Relaxed structures from a DFT study of Zr on Se's site in free-standing monolayer 1T-ZrSe2

They can include metastable forms and reference structures, such as a clean host or a free molecule. Learned potentials proposed many of the starting structures, and made any amorphous part.

A slab (Se71Zr37, net moment 4 μB), relaxed in HSE06:
108
Lattice="22.7534 0 0 -11.3767 19.705 0 0 0 19" pbc="T T F"
Se 2.014 1.105 7.714
Se 0.05 4.476 7.735
Se 11.395 17.127 7.717
Se 18.662 4.564 7.75
Se 5.777 1.126 7.946
Se 3.9 4.441 7.888
Se -1.95 7.738 7.928
Se 1.964 7.723 7.946
Se -7.549 17.429 7.925
Se 17.049 1.093 8.016
Se 16.962 7.727 8.021
Se -3.832 10.965 8.037
Se 0.012 10.981 8.004
Se 9.469 14.092 8.013
Se 13.288 14.105 8.01
Se -5.693 14.188 8.032
Se -1.891 14.238 8.034
Se -3.756 17.507 8.008
Se 7.57 17.528 7.995
Se 9.512 1.117 8.074
Se 13.264 1.117 8.085
Se 7.608 4.395 8.09
Se 11.36 4.391 8.127
Se 15.07 4.418 8.055
Se 9.474 7.649 8.137
Se 5.715 7.662 8.081
Se 13.226 7.664 8.127
Se 7.589 10.907 8.106
Se 11.365 10.886 8.115
Se 15.134 10.921 8.083
Se 3.828 10.96 8.064
Se 1.914 14.245 8.06
Se 5.699 14.218 8.062
Se 0.02 17.527 8.07
Se 3.8 17.521 8.059
Se 20.977 1.179 8.237
Zr -2.068 3.693 9.019
Zr -11.117 19.356 8.969
Zr 2.024 3.358 9.221
Zr 0.02 6.673 9.391
Zr 9.491 16.334 9.439
Zr -7.49 19.665 9.379
Zr 16.981 3.33 9.507
Zr 18.868 6.722 9.517
Zr -1.895 9.906 9.538
Zr 13.34 16.256 9.508
Zr -5.651 16.398 9.539
Zr 5.731 3.265 9.599
Zr 3.809 6.618 9.6
Zr -5.71 9.899 9.644
Zr 1.897 9.891 9.577
Zr -7.553 13.093 9.642
Zr 3.787 13.136 9.638
Zr 11.374 13.073 9.644
Zr -3.77 13.151 9.605
Zr 0.004 13.155 9.607
Zr -1.882 16.415 9.613
Zr 1.894 16.418 9.633
Zr 5.682 16.391 9.601
Zr -3.758 19.683 9.582
Zr 3.771 19.701 9.609
Zr 7.508 19.668 9.581
Zr 9.485 3.279 9.682
Zr 13.246 3.285 9.693
Zr 7.574 6.559 9.697
Zr 11.352 6.564 9.725
Zr 15.119 6.596 9.674
Zr 9.463 9.826 9.71
Zr 13.252 9.84 9.709
Zr 5.695 9.865 9.667
Zr 7.584 13.124 9.66
Zr 0.003 19.695 9.651
Zr 21.498 1.401 10.914
Se 3.638 2.172 10.95
Se -1.866 5.419 10.926
Se -9.535 18.685 10.901
Se 19.08 2.367 10.993
Se 1.806 5.347 10.954
Se 9.688 18.568 10.952
Se 17.099 5.485 11.116
Se -0.009 8.712 11.079
Se 11.392 15.339 11.09
Se 7.636 15.352 11.138
Se -5.745 18.625 11.08
Se 7.533 2.16 11.192
Se 11.365 2.172 11.242
Se 15.227 2.207 11.174
Se 5.627 5.437 11.186
Se 3.745 8.73 11.185
Se -3.76 8.76 11.158
Se 15.184 8.763 11.238
Se -1.884 12.034 11.166
Se 1.89 12.033 11.184
Se 5.673 12.038 11.222
Se 13.279 12.05 11.23
Se -5.662 12.057 11.218
Se 9.48 12.052 11.24
Se -3.797 15.342 11.161
Se 0.01 15.33 11.197
Se 3.821 15.339 11.192
Se -7.579 15.353 11.152
Se -1.912 18.606 11.193
Se 1.921 18.617 11.204
Se 5.732 18.63 11.194
Se 9.453 5.451 11.269
Se 13.28 5.468 11.266
Se 7.556 8.748 11.258
Se 11.366 8.753 11.286

A slab (Se71Zr37, net moment 2 μB), relaxed in HSE06:
108
Lattice="22.7534 0 0 -11.3767 19.705 0 0 0 19" pbc="T T F"
Se 2.046 1.007 7.515
Se 20.781 1.129 7.825
Se -0.068 4.428 7.824
Se 3.916 4.408 7.888
Se 11.414 17.395 7.891
Se 5.752 1.089 8.008
Se 18.89 4.42 8.028
Se 1.913 7.671 8.036
Se -7.548 17.463 8.008
Se 7.586 17.497 8.037
Se 17.022 1.132 8.091
Se 7.633 4.385 8.111
Se -1.95 7.682 8.09
Se 5.713 7.663 8.111
Se -0.003 10.949 8.135
Se 3.807 10.943 8.134
Se 5.699 14.221 8.135
Se 9.493 14.21 8.112
Se 13.292 14.187 8.113
Se -3.777 17.506 8.13
Se 3.789 17.516 8.136
Se 9.499 1.102 8.157
Se 13.265 1.11 8.176
Se 11.389 4.387 8.199
Se 15.161 4.4 8.19
Se 9.501 7.658 8.186
Se 13.275 7.662 8.224
Se 17.042 7.659 8.19
Se -3.81 10.946 8.175
Se 7.598 10.939 8.16
Se 11.391 10.932 8.186
Se 15.168 10.932 8.199
Se -5.686 14.212 8.157
Se -1.898 14.23 8.168
Se 1.9 14.229 8.156
Se 0 17.518 8.169
Zr 0.095 0.097 9.129
Zr 1.86 3.155 9.127
Zr 3.69 0.06 9.424
Zr 20.814 3.309 9.375
Zr 19 0.002 9.521
Zr 5.652 3.269 9.542
Zr 0.018 6.533 9.52
Zr -9.486 16.459 9.545
Zr 3.771 6.494 9.583
Zr 9.535 16.479 9.585
Zr 9.456 3.271 9.735
Zr 17.052 3.273 9.701
Zr -3.788 6.585 9.701
Zr 7.567 6.552 9.704
Zr -1.883 9.847 9.694
Zr 1.907 9.83 9.673
Zr 5.688 9.827 9.707
Zr 9.474 9.856 9.738
Zr -3.795 13.147 9.732
Zr 0.007 13.131 9.715
Zr 3.811 13.126 9.706
Zr -7.585 13.164 9.736
Zr 7.607 13.151 9.706
Zr 11.381 13.161 9.705
Zr -1.901 16.423 9.73
Zr 1.904 16.417 9.715
Zr 5.714 16.423 9.675
Zr -5.707 16.459 9.671
Zr -3.834 19.701 9.671
Zr -0.011 19.702 9.732
Zr 3.803 19.696 9.695
Zr 13.256 3.283 9.755
Zr 11.367 6.57 9.776
Zr 15.168 6.569 9.785
Zr -5.696 9.867 9.754
Zr 13.266 9.86 9.777
Se 1.822 5.217 10.997
Se 9.665 18.802 10.999
Se 3.664 2.225 11.073
Se 19.126 2.192 11.108
Se -1.815 5.33 11.107
Se -9.576 18.705 11.075
Se 7.5 2.195 11.215
Se 5.623 5.423 11.184
Se 0.018 8.658 11.182
Se 3.769 8.668 11.204
Se -7.631 15.397 11.216
Se 7.65 15.391 11.205
Se 11.388 15.408 11.186
Se 5.784 18.645 11.183
Se -5.819 18.686 11.154
Se 11.369 2.182 11.306
Se 15.219 2.175 11.28
Se 17.112 5.447 11.283
Se 9.442 5.461 11.3
Se 13.272 5.461 11.335
Se -3.755 8.722 11.28
Se 7.565 8.741 11.281
Se 11.364 8.765 11.328
Se 15.18 8.765 11.334
Se -1.885 12.02 11.273
Se 1.908 12.005 11.253
Se 5.699 12.035 11.261
Se -5.686 12.052 11.305
Se 9.485 12.067 11.281
Se 13.265 12.081 11.301
Se 0.009 15.321 11.278
Se 3.829 15.333 11.253
Se -3.821 15.35 11.268
Se -1.932 18.622 11.268
Se 1.921 18.611 11.273
Zr 1.152 1.527 11.485

A slab (Se71Zr37), relaxed in HSE06:
108
Lattice="22.7534 0 0 -11.3767 19.705 0 0 0 19" pbc="T T F"
Se 2.019 1.022 7.49
Se -0.06 4.403 7.85
Se 20.808 1.133 7.851
Se 3.956 4.428 7.931
Se 11.416 17.349 7.932
Se 5.767 1.112 8.017
Se 18.836 4.451 8.015
Se -7.561 17.437 8.017
Se 17.021 1.131 8.105
Se -1.95 7.683 8.104
Se 1.925 7.668 8.059
Se 0.009 10.945 8.15
Se -3.773 17.504 8.136
Se 7.594 17.488 8.061
Se 9.499 1.112 8.175
Se 13.262 1.116 8.191
Se 7.639 4.397 8.151
Se 11.387 4.396 8.234
Se 15.149 4.407 8.214
Se 5.723 7.668 8.16
Se 9.5 7.662 8.239
Se 17.031 7.666 8.213
Se -3.816 10.946 8.191
Se 3.817 10.939 8.17
Se 7.607 10.935 8.214
Se 11.387 10.931 8.239
Se 15.159 10.929 8.234
Se -5.694 14.206 8.175
Se -1.894 14.224 8.177
Se 1.91 14.223 8.175
Se 5.708 14.215 8.171
Se 9.493 14.199 8.161
Se 13.284 14.174 8.152
Se 0.007 17.517 8.177
Se 3.799 17.508 8.15
Se 13.267 7.666 8.266
Zr 0.13 0.062 9.122
Zr 1.907 3.143 9.118
Zr 20.732 3.355 9.319
Zr 3.715 0.044 9.363
Zr 0.034 6.526 9.539
Zr 7.639 19.697 9.54
Zr 5.657 3.28 9.592
Zr 3.772 6.494 9.632
Zr -9.493 16.45 9.593
Zr 9.537 16.478 9.633
Zr 17.018 3.266 9.723
Zr -3.8 6.618 9.722
Zr -1.875 9.846 9.698
Zr 1.909 9.827 9.701
Zr -3.791 13.144 9.744
Zr 0.01 13.132 9.729
Zr 3.815 13.124 9.741
Zr -1.9 16.422 9.733
Zr 1.906 16.415 9.729
Zr 5.718 16.423 9.703
Zr -5.7 16.453 9.682
Zr -3.826 19.698 9.681
Zr -0.006 19.699 9.743
Zr 3.809 19.689 9.699
Zr 9.446 3.271 9.771
Zr 13.239 3.28 9.78
Zr 7.574 6.557 9.756
Zr 11.369 6.57 9.826
Zr 15.166 6.57 9.821
Zr 5.687 9.824 9.754
Zr -5.702 9.884 9.78
Zr 9.47 9.858 9.799
Zr 13.268 9.858 9.826
Zr -7.591 13.173 9.771
Zr 7.609 13.154 9.754
Zr 11.381 13.151 9.756
Se 1.821 5.217 11.012
Se 9.665 18.803 11.015
Se 3.66 2.196 11.084
Se 19.13 2.205 11.094
Se -1.825 5.319 11.093
Se -9.55 18.718 11.087
Se -5.833 18.694 11.143
Se 7.514 2.174 11.246
Se 5.622 5.413 11.235
Se 0.013 8.656 11.199
Se 3.766 8.672 11.246
Se -7.606 15.394 11.247
Se 7.645 15.391 11.247
Se 11.396 15.413 11.236
Se 5.783 18.65 11.2
Se 11.373 2.171 11.332
Se 15.216 2.165 11.301
Se 17.112 5.447 11.301
Se 9.445 5.455 11.346
Se -3.747 8.729 11.301
Se 7.564 8.738 11.338
Se -1.883 12.019 11.283
Se 1.903 12.005 11.277
Se 5.695 12.038 11.303
Se -5.674 12.053 11.331
Se 9.487 12.069 11.338
Se 13.271 12.081 11.347
Se 0.009 15.321 11.289
Se 3.827 15.339 11.277
Se -3.815 15.353 11.277
Se -1.931 18.616 11.277
Se 1.922 18.61 11.283
Se 13.276 5.453 11.371
Se 11.37 8.761 11.38
Se 15.189 8.765 11.371
Zr 1.209 1.488 11.51

A slab (Se71Zr37), relaxed in HSE06:
108
Lattice="22.7534 0 0 -11.3767 19.705 0 0 0 19" pbc="T T F"
Se 2.024 1.022 7.496
Se 20.792 1.131 7.848
Se -0.064 4.417 7.848
Se 3.945 4.426 7.933
Se 11.412 17.36 7.933
Se 5.761 1.112 8.031
Se 18.859 4.438 8.036
Se -7.563 17.445 8.03
Se 17.019 1.131 8.114
Se -1.951 7.685 8.113
Se 1.922 7.673 8.07
Se -3.775 17.506 8.149
Se 7.589 17.489 8.07
Se 9.498 1.113 8.187
Se 13.263 1.115 8.203
Se 7.637 4.398 8.163
Se 11.386 4.396 8.245
Se 15.153 4.406 8.222
Se 5.722 7.67 8.17
Se 9.499 7.663 8.249
Se 17.034 7.663 8.222
Se -3.815 10.946 8.202
Se 0.006 10.947 8.164
Se 3.814 10.942 8.183
Se 7.604 10.936 8.226
Se 11.386 10.93 8.249
Se 15.159 10.93 8.244
Se -5.695 14.207 8.186
Se -1.895 14.226 8.19
Se 1.908 14.225 8.19
Se 5.704 14.216 8.184
Se 9.492 14.199 8.17
Se 13.282 14.176 8.161
Se 0.005 17.518 8.191
Se 3.795 17.51 8.165
Se 13.267 7.666 8.275
Zr 0.12 0.081 9.132
Zr 1.886 3.141 9.133
Zr 3.703 0.052 9.379
Zr 20.77 3.334 9.353
Zr 19.014 -0.001 9.546
Zr 0.028 6.524 9.545
Zr 5.655 3.286 9.594
Zr 3.765 6.492 9.633
Zr 13.255 16.448 9.591
Zr 9.534 16.483 9.632
Zr 17.035 3.268 9.729
Zr -3.793 6.603 9.728
Zr -1.877 9.843 9.714
Zr 1.906 9.828 9.715
Zr 0.007 13.132 9.744
Zr -1.901 16.424 9.746
Zr 1.904 16.417 9.744
Zr 5.715 16.425 9.716
Zr -5.703 16.455 9.694
Zr -3.829 19.7 9.695
Zr 3.81 19.693 9.715
Zr 9.451 3.272 9.783
Zr 13.248 3.281 9.789
Zr 7.572 6.561 9.766
Zr 11.37 6.569 9.836
Zr 15.169 6.568 9.827
Zr 5.683 9.826 9.764
Zr -5.698 9.875 9.788
Zr 9.471 9.858 9.808
Zr 13.269 9.858 9.835
Zr -3.792 13.144 9.754
Zr 3.811 13.126 9.754
Zr -7.588 13.168 9.781
Zr 7.605 13.155 9.764
Zr 11.377 13.15 9.765
Zr -0.006 19.701 9.755
Se 1.819 5.218 11.022
Se 9.665 18.805 11.022
Se 3.652 2.197 11.095
Se 19.132 2.199 11.114
Se -1.819 5.321 11.113
Se -9.556 18.726 11.094
Se 5.618 5.413 11.239
Se 0.012 8.654 11.21
Se 11.395 15.418 11.239
Se -5.835 18.694 11.152
Se 5.784 18.652 11.211
Se 7.507 2.181 11.253
Se 11.374 2.174 11.341
Se 15.22 2.17 11.31
Se 17.115 5.445 11.311
Se -3.75 8.723 11.309
Se 3.764 8.669 11.254
Se 7.562 8.739 11.348
Se -1.886 12.02 11.296
Se 1.901 12.006 11.291
Se 5.694 12.039 11.315
Se -5.677 12.052 11.34
Se 9.486 12.071 11.347
Se 0.006 15.323 11.303
Se 3.825 15.34 11.292
Se -7.616 15.397 11.252
Se -3.818 15.353 11.289
Se 7.648 15.395 11.254
Se -1.933 18.619 11.289
Se 1.92 18.613 11.297
Se 9.445 5.457 11.356
Se 13.278 5.454 11.379
Se 11.37 8.762 11.389
Se 15.189 8.763 11.379
Se 13.27 12.081 11.355
Zr 1.171 1.511 11.504

A slab (Se71Zr37, charge -1, net moment 1 μB), relaxed in r2SCAN+rVV10:
108
Lattice="22.7573 0 0 -11.3786 19.7084 0 0 0 19" pbc="T T F"
Se 20.719 1.015 7.514
Se 1.964 1.128 7.824
Se 0.061 4.423 7.825
Se 18.809 4.429 7.891
Se 11.344 17.36 7.89
Se 16.973 1.092 7.981
Se 3.907 4.446 7.995
Se -1.925 7.672 8.049
Se 7.535 17.439 7.981
Se -7.594 17.491 8.049
Se 5.738 1.131 8.09
Se 15.117 4.394 8.114
Se 1.951 7.689 8.09
Se 17.048 7.669 8.138
Se -0.011 10.947 8.144
Se 9.467 14.181 8.113
Se 13.269 14.215 8.138
Se -3.8 17.511 8.144
Se 3.764 17.502 8.12
Se 9.491 1.111 8.175
Se 13.252 1.108 8.151
Se 7.604 4.407 8.188
Se 11.367 4.395 8.202
Se 5.721 7.668 8.188
Se 9.491 7.67 8.233
Se 13.261 7.665 8.207
Se -3.816 10.941 8.163
Se 3.811 10.949 8.174
Se 7.593 10.932 8.201
Se 11.372 10.938 8.207
Se 15.155 10.94 8.193
Se -5.708 14.218 8.163
Se -1.911 14.226 8.17
Se 1.889 14.223 8.167
Se 5.689 14.208 8.15
Se -0.014 17.518 8.168
Zr 22.649 0.051 9.097
Zr 20.85 3.166 9.101
Zr 2.006 3.349 9.316
Zr 19.003 0.023 9.391
Zr -0.028 6.529 9.528
Zr -7.635 19.705 9.528
Zr 17.12 3.259 9.569
Zr 18.978 6.485 9.625
Zr 9.486 16.483 9.569
Zr 13.209 16.478 9.625
Zr 15.208 0.002 9.66
Zr 5.732 3.27 9.706
Zr 13.327 3.273 9.743
Zr 15.192 6.54 9.726
Zr 3.801 6.615 9.706
Zr -1.911 9.822 9.698
Zr 1.881 9.849 9.693
Zr 17.064 9.819 9.746
Zr -3.82 13.124 9.736
Zr -0.011 13.134 9.728
Zr 3.795 13.15 9.733
Zr 7.601 13.191 9.742
Zr 11.363 13.173 9.725
Zr 15.139 13.154 9.746
Zr -5.725 16.428 9.698
Zr -1.907 16.418 9.728
Zr 1.905 16.429 9.724
Zr 5.709 16.455 9.66
Zr -3.806 19.699 9.694
Zr 0.01 19.706 9.734
Zr 9.526 3.288 9.759
Zr 7.593 6.574 9.79
Zr 11.397 6.576 9.792
Zr 5.713 9.891 9.758
Zr 9.496 9.868 9.791
Zr 13.285 9.86 9.776
Se -1.805 5.201 11.009
Se -9.674 18.83 11.007
Se 3.629 2.212 11.092
Se 19.105 2.208 11.057
Se 1.834 5.323 11.092
Se 9.568 18.727 11.056
Se 15.245 2.176 11.238
Se 17.132 5.412 11.225
Se -3.767 8.666 11.245
Se -0.01 8.655 11.197
Se -7.653 15.399 11.245
Se 7.61 15.4 11.237
Se 11.356 15.417 11.224
Se -5.785 18.658 11.197
Se 5.82 18.689 11.155
Se 7.54 2.174 11.291
Se 11.387 2.178 11.315
Se 5.652 5.454 11.285
Se 9.485 5.46 11.348
Se 13.317 5.456 11.323
Se 3.756 8.729 11.29
Se 15.191 8.736 11.319
Se 7.574 8.77 11.347
Se -5.697 12.04 11.299
Se -1.904 12.006 11.277
Se 1.889 12.022 11.281
Se 5.683 12.058 11.314
Se 9.486 12.091 11.322
Se 13.264 12.074 11.319
Se -3.83 15.342 11.277
Se -0.01 15.324 11.289
Se 3.817 15.356 11.27
Se -1.92 18.619 11.282
Se 1.932 18.621 11.27
Se 11.384 8.763 11.36
Zr 21.576 1.508 11.486

A slab (Se71Zr37, charge -1, net moment 3 μB), relaxed in r2SCAN+rVV10:
108
Lattice="22.7573 0 0 -11.3786 19.7084 0 0 0 19" pbc="T T F"
Se 20.716 1.011 7.53
Se 1.997 1.134 7.849
Se 0.084 4.448 7.847
Se 18.825 4.433 7.926
Se 11.355 17.373 7.929
Se 16.987 1.108 8.031
Se 7.557 17.442 8.033
Se 5.738 1.133 8.137
Se 3.871 4.426 8.07
Se -1.914 7.682 8.103
Se 1.954 7.689 8.137
Se -7.58 17.495 8.105
Se 9.487 1.117 8.23
Se 13.248 1.113 8.2
Se 7.604 4.409 8.247
Se 15.12 4.4 8.179
Se 5.723 7.668 8.248
Se 17.041 7.672 8.195
Se -3.812 10.945 8.22
Se 3.815 10.944 8.233
Se 0 10.95 8.195
Se -5.703 14.22 8.221
Se -1.909 14.227 8.222
Se 1.896 14.226 8.218
Se 5.692 14.202 8.203
Se 9.474 14.179 8.182
Se 13.267 14.207 8.197
Se -3.793 17.518 8.195
Se -0.008 17.522 8.217
Se 3.773 17.507 8.154
Se 11.37 4.4 8.262
Se 9.49 7.671 8.298
Se 13.263 7.669 8.277
Se 7.599 10.933 8.265
Se 11.376 10.938 8.279
Se 15.159 10.943 8.255
Zr 22.689 0.078 9.117
Zr 20.894 3.189 9.115
Zr 19.029 0.038 9.403
Zr 1.934 3.307 9.417
Zr 3.766 0.007 9.578
Zr 17.093 3.279 9.603
Zr -0.007 6.543 9.577
Zr 9.489 16.45 9.605
Zr 18.991 6.497 9.656
Zr 5.7 16.457 9.707
Zr 13.226 16.485 9.658
Zr 3.826 19.702 9.705
Zr 11.39 0 9.783
Zr 5.699 3.278 9.752
Zr 9.494 3.284 9.819
Zr 13.294 3.277 9.802
Zr 3.791 6.583 9.753
Zr 15.193 6.56 9.798
Zr -1.908 9.83 9.753
Zr 17.072 9.831 9.806
Zr 1.886 9.851 9.758
Zr 5.694 9.865 9.822
Zr 13.283 9.86 9.843
Zr -3.808 13.13 9.794
Zr -0.007 13.132 9.78
Zr 3.798 13.149 9.785
Zr 7.588 13.161 9.806
Zr 11.381 13.164 9.801
Zr 15.153 13.155 9.807
Zr -5.716 16.427 9.754
Zr -1.906 16.422 9.779
Zr 1.897 16.424 9.77
Zr -3.802 19.702 9.757
Zr 7.59 6.573 9.852
Zr 11.392 6.572 9.861
Zr 9.491 9.865 9.863
Se -1.803 5.182 11.047
Se -9.689 18.842 11.049
Se 19.123 2.192 11.081
Se 9.563 18.751 11.083
Se 3.628 2.196 11.158
Se 1.817 5.33 11.158
Se 5.824 18.692 11.18
Se 7.534 2.181 11.349
Se 15.264 2.185 11.274
Se 5.641 5.447 11.346
Se 17.145 5.411 11.263
Se -3.756 8.661 11.3
Se -0.009 8.652 11.252
Se -1.9 12.01 11.334
Se 1.89 12.023 11.34
Se -3.824 15.343 11.334
Se 0 15.329 11.345
Se -7.652 15.41 11.301
Se 3.822 15.359 11.315
Se 7.628 15.413 11.277
Se 11.362 15.429 11.266
Se -1.917 18.62 11.339
Se 1.936 18.626 11.314
Se -5.786 18.661 11.252
Se 11.387 2.176 11.369
Se 9.477 5.459 11.41
Se 13.314 5.454 11.388
Se 3.758 8.719 11.35
Se 15.197 8.737 11.386
Se 7.57 8.763 11.411
Se 11.389 8.765 11.43
Se -5.694 12.041 11.365
Se 5.681 12.059 11.372
Se 9.484 12.088 11.391
Se 13.269 12.077 11.387
Zr 21.686 1.573 11.47

A slab (Se71Zr37, charge -1, net moment 1 μB), relaxed in r2SCAN+rVV10:
108
Lattice="22.7573 0 0 -11.3786 19.7084 0 0 0 19" pbc="T T F"
Se 7.765 4.469 7.336
Se -7.582 17.304 7.335
Se 5.653 1.106 7.468
Se 9.534 1.086 7.49
Se -0.124 4.444 7.466
Se 11.436 4.369 7.517
Se 13.307 7.646 7.533
Se 17.083 7.647 7.531
Se 5.696 7.66 7.506
Se 9.524 7.665 7.513
Se 7.596 10.934 7.531
Se 11.403 10.924 7.512
Se 15.195 10.915 7.533
Se -5.659 14.174 7.519
Se 5.677 14.229 7.55
Se 9.49 14.215 7.528
Se 13.287 14.18 7.511
Se -3.768 17.463 7.49
Se 0.028 17.492 7.526
Se 11.378 17.499 7.501
Se 13.319 1.079 7.562
Se 17.095 1.096 7.602
Se 20.849 1.134 7.581
Se 1.944 1.21 7.633
Se 3.709 4.267 7.635
Se 15.21 4.354 7.56
Se 18.97 4.352 7.593
Se 1.848 7.642 7.586
Se -1.876 7.659 7.598
Se -3.759 10.913 7.564
Se 0.004 10.91 7.608
Se 3.769 10.927 7.56
Se -1.869 14.188 7.566
Se 1.897 14.21 7.576
Se 3.804 17.513 7.572
Se 7.584 17.535 7.554
Zr 5.972 3.445 8.736
Zr -7.592 19.369 8.736
Zr 3.788 6.553 9.045
Zr -11.375 19.704 9.04
Zr -3.784 19.694 8.987
Zr 9.621 3.27 9.088
Zr 13.347 3.276 9.125
Zr 1.556 3.472 9.089
Zr -3.766 6.545 9.115
Zr 11.435 6.568 9.11
Zr 15.221 6.555 9.118
Zr 7.646 6.657 9.088
Zr -5.661 9.804 9.12
Zr 5.669 9.846 9.079
Zr 13.31 9.824 9.105
Zr 9.516 9.863 9.087
Zr -3.758 13.066 9.128
Zr 3.795 13.116 9.133
Zr 7.584 13.129 9.081
Zr 11.38 13.089 9.085
Zr 15.193 13.076 9.11
Zr -5.616 16.297 9.088
Zr 13.222 16.311 9.085
Zr -1.866 16.402 9.085
Zr 1.915 16.402 9.138
Zr 5.701 16.417 9.13
Zr 9.469 16.429 9.073
Zr 0.025 19.679 9.083
Zr 3.827 19.699 9.149
Zr 19.012 0.025 9.151
Zr 17.121 3.297 9.175
Zr -1.889 9.789 9.182
Zr 1.89 9.787 9.158
Zr 0.017 13.099 9.155
Zr -1.875 3.349 9.266
Zr -0.052 6.507 9.272
Se 7.505 2.226 10.507
Se 5.754 5.364 10.541
Se -9.365 18.597 10.538
Se -5.771 18.651 10.506
Se 9.497 5.46 10.63
Se -7.575 15.308 10.628
Se -1.938 18.629 10.617
Se 11.372 2.165 10.685
Se 15.169 2.175 10.725
Se 13.284 5.463 10.683
Se 17.04 5.477 10.729
Se 3.845 8.727 10.684
Se 7.597 8.747 10.67
Se 15.177 8.745 10.694
Se -3.819 8.766 10.732
Se 11.384 8.752 10.671
Se -5.685 12.028 10.685
Se -1.894 12.04 10.73
Se 1.916 12.021 10.714
Se 5.709 12.023 10.67
Se 9.485 12.033 10.662
Se 13.275 12.028 10.67
Se -3.784 15.333 10.686
Se -0.005 15.329 10.69
Se 3.805 15.314 10.702
Se 7.606 15.309 10.666
Se 11.385 15.311 10.666
Se 1.887 18.605 10.687
Se 5.712 18.595 10.708
Se 9.528 18.569 10.678
Se 0.029 1.985 10.809
Se 18.974 2.173 10.784
Se 2.077 5.533 10.814
Se 0.011 8.744 10.791
Se -2.088 5.573 10.884
Zr -0.009 4.371 11.665

A slab (Se71Zr37, charge -1, net moment 1 μB), relaxed in r2SCAN+rVV10:
108
Lattice="22.7573 0 0 -11.3786 19.7084 0 0 0 19" pbc="T T F"
Se 2.021 1.092 7.712
Se 0.058 4.492 7.712
Se 18.648 4.588 7.733
Se 11.398 17.141 7.729
Se 3.895 4.44 7.894
Se -1.955 7.743 7.942
Se -7.548 17.432 7.941
Se 5.779 1.125 7.955
Se 17.036 1.07 7.978
Se 15.057 4.42 8.027
Se 1.965 7.728 7.954
Se 16.975 7.74 8.024
Se 0.007 10.984 8.028
Se 9.459 14.116 8.023
Se 13.294 14.117 8.021
Se -3.76 17.51 8.029
Se 7.546 17.507 7.976
Se 9.51 1.113 8.076
Se 13.265 1.108 8.071
Se 7.601 4.397 8.086
Se 11.353 4.397 8.111
Se 5.711 7.67 8.085
Se 9.471 7.658 8.126
Se 13.226 7.675 8.115
Se 7.587 10.919 8.108
Se 11.363 10.901 8.113
Se 15.142 10.933 8.095
Se -3.835 10.968 8.063
Se 3.821 10.966 8.074
Se -5.695 14.191 8.063
Se -1.895 14.237 8.056
Se 1.907 14.246 8.08
Se 5.694 14.222 8.068
Se 0.014 17.525 8.082
Se 3.791 17.52 8.065
Se 20.982 1.167 8.193
Zr -2.068 3.673 8.982
Zr -11.129 19.367 8.979
Zr 1.998 3.345 9.213
Zr 0.008 6.665 9.4
Zr -7.498 19.67 9.399
Zr 17.035 3.302 9.473
Zr 18.855 6.688 9.54
Zr 13.32 16.27 9.537
Zr 9.478 16.387 9.47
Zr 15.162 0.007 9.609
Zr 5.731 3.272 9.606
Zr 3.802 6.613 9.605
Zr 15.129 6.576 9.65
Zr -1.906 9.89 9.561
Zr 1.899 9.892 9.594
Zr -3.781 13.147 9.636
Zr 11.361 13.1 9.646
Zr 0.002 13.154 9.634
Zr -5.665 16.4 9.561
Zr -1.883 16.42 9.635
Zr 1.899 16.427 9.646
Zr 5.689 16.414 9.607
Zr -3.758 19.694 9.596
Zr 7.522 19.673 9.577
Zr 11.386 0 9.658
Zr 9.505 3.289 9.675
Zr 13.286 3.287 9.671
Zr 7.579 6.567 9.689
Zr 11.36 6.567 9.709
Zr 9.469 9.841 9.707
Zr 13.249 9.84 9.709
Zr 5.703 9.874 9.672
Zr 17.032 9.887 9.675
Zr 3.795 13.147 9.654
Zr 7.591 13.149 9.667
Zr 15.18 13.093 9.673
Zr 21.511 1.47 10.899
Se 19.064 2.362 10.946
Se -1.855 5.388 10.925
Se 9.68 18.614 10.942
Se -9.537 18.694 10.923
Se 3.624 2.175 10.954
Se 1.798 5.339 10.954
Se 17.083 5.476 11.119
Se -0.017 8.703 11.095
Se 11.386 15.342 11.116
Se -5.748 18.629 11.096
Se 7.532 2.167 11.198
Se 11.365 2.178 11.234
Se 15.225 2.213 11.169
Se 5.629 5.441 11.195
Se -3.766 8.748 11.18
Se 3.745 8.727 11.197
Se 15.17 8.752 11.242
Se -1.892 12.028 11.185
Se 1.887 12.03 11.211
Se 5.671 12.041 11.231
Se 13.266 12.049 11.241
Se -3.807 15.343 11.185
Se 0.006 15.334 11.218
Se 3.814 15.346 11.206
Se -7.585 15.36 11.178
Se 7.631 15.365 11.166
Se -1.915 18.614 11.213
Se 1.921 18.625 11.208
Se 5.74 18.643 11.206
Se 9.455 5.455 11.263
Se 13.285 5.466 11.258
Se 7.554 8.749 11.261
Se 11.364 8.753 11.288
Se -5.674 12.055 11.252
Se 9.478 12.059 11.255
